Relaxed crystal structures

CaCdSe2 (R-3m), relaxed in r2SCAN+rVV10:
{"group": "R-3m", "cell": {"a": 4.114, "c": 19.815}, "sites": [["Ca", "3a", 0, 0, 0], ["Cd", "3b", 0, 0, 0.5], ["Se", "6c", 0, 0, 0.2461]]}

CaCdSe2 (I41/amd), relaxed in r2SCAN+rVV10:
{"group": "I4_1/amd", "origin": 1, "cell": {"a": 5.828, "c": 11.437}, "sites": [["Cd", "4a", 0, 0, 0], ["Ca", "4b", 0, 0, 0.5], ["Se", "8e", 0, 0, 0.2425]]}

BaCdSe2 (Pnma), relaxed in r2SCAN+rVV10:
{"group": "Pnma", "cell": {"a": 7.567, "b": 4.335, "c": 14.414}, "sites": [["Ba", "4c", 0.629, 0.75, 0.1441], ["Cd", "4c", 0.0991, 0.25, 0.1038], ["Se", "4c", 0.2361, 0.75, 0.0235], ["Se", "4c", 0.8882, 0.25, 0.2456]]}

BaZnSe2 (Pnma), relaxed in r2SCAN+rVV10:
{"group": "Pnma", "cell": {"a": 7.401, "b": 4.191, "c": 14.31}, "sites": [["Ba", "4c", 0.7028, 0.75, 0.1303], ["Zn", "4c", 0.237, 0.25, 0.1363], ["Se", "4c", 0.2622, 0.75, 0.0468], ["Se", "4c", 0.9701, 0.25, 0.2371]]}

MgCdSe2 (I-42d), relaxed in r2SCAN+rVV10:
{"group": "I-42d", "cell": {"a": 6.006, "c": 12.045}, "sites": [["Cd", "4a", 0, 0, 0], ["Mg", "4b", 0, 0, 0.5], ["Se", "8d", 0.2622, 0.25, 0.125]]}

YCd2AsSe2 (P-3m1), relaxed in r2SCAN+rVV10:
{"group": "P-3m1", "cell": {"a": 4.208, "c": 10.738}, "sites": [["Y", "1a", 0, 0, 0], ["Cd", "2d", "1/3", "2/3", 0.3851], ["As", "1b", 0, 0, 0.5], ["Se", "2d", "1/3", "2/3", 0.1406]]}

YCd2AsSe2 (P-3m1), relaxed in r2SCANh:
{"group": "P-3m1", "cell": {"a": 4.231, "c": 10.739}, "sites": [["Y", "1a", 0, 0, 0], ["Cd", "2d", "1/3", "2/3", 0.3854], ["As", "1b", 0, 0, 0.5], ["Se", "2d", "1/3", "2/3", 0.14]]}

CaCdSe2 (P3m1), relaxed in r2SCAN+rVV10:
{"group": "P3m1", "cell": {"a": 4.252, "c": 7.038}, "sites": [["Ca", "1a", 0, 0, 0], ["Cd", "1b", "1/3", "2/3", 0.5522], ["Se", "1b", "1/3", "2/3", 0.1937], ["Se", "1c", "2/3", "1/3", 0.7249]]}

YCdAsSe (P3m1), relaxed in r2SCAN+rVV10:
{"group": "P3m1", "cell": {"a": 4.205, "c": 6.89}, "sites": [["Y", "1a", 0, 0, 0], ["Cd", "1b", "1/3", "2/3", 0.5977], ["Se", "1b", "1/3", "2/3", 0.218], ["As", "1c", "2/3", "1/3", 0.7608]]}

Y2MgCd3As2Se4 (Cm), relaxed in r2SCAN+rVV10:
{"group": "Cm", "cell": {"a": 7.233, "b": 12.441, "c": 6.907, "beta": 90.37}, "sites": [["Mg", "2a", 0.985, 0, 0.01], ["Y", "4b", 0.5008, 0.1701, -0.0299], ["Cd", "2a", 0.6715, 0, 0.5577], ["Cd", "4b", 0.1547, 0.1801, 0.5569], ["As", "4b", 0.3347, 0.3381, 0.7357], ["Se", "2a", 0.3271, 0, 0.7276], ["Se", "2a", 0.6631, 0, 0.1837], ["Se", "4b", 0.1652, 0.1601, 0.1827]]}

Y2MgCd3As2Se4 (Pm), relaxed in r2SCAN+rVV10:
{"group": "Pm", "cell": {"a": 7.265, "b": 4.198, "c": 10.661, "beta": 89.99}, "sites": [["Y", "1a", 0, 0, 0], ["Y", "1b", 0.4993, 0.5, 0.0028], ["As", "1a", 0.0055, 0, 0.5016], ["As", "1b", 0.4999, 0.5, 0.4924], ["Mg", "1a", 0.3329, 0, 0.3875], ["Cd", "1b", 0.8406, 0.5, 0.3863], ["Cd", "1a", 0.6657, 0, 0.6112], ["Cd", "1b", 0.1743, 0.5, 0.6153], ["Se", "1a", 0.3318, 0, 0.1469], ["Se", "1b", 0.8345, 0.5, 0.1411], ["Se", "1a", 0.6648, 0, 0.8589], ["Se", "1b", 0.168, 0.5, 0.8599]]}

YCd2AsSe2 (R3m), relaxed in r2SCAN+rVV10:
{"group": "R3m", "cell": {"a": 4.236, "c": 31.291}, "sites": [["Y", "3a", 0, 0, 0], ["Se", "3a", 0, 0, 0.3809], ["Cd", "3a", 0, 0, 0.465], ["Se", "3a", 0, 0, 0.1617], ["Cd", "3a", 0, 0, 0.2455], ["As", "3a", 0, 0, 0.6142]]}
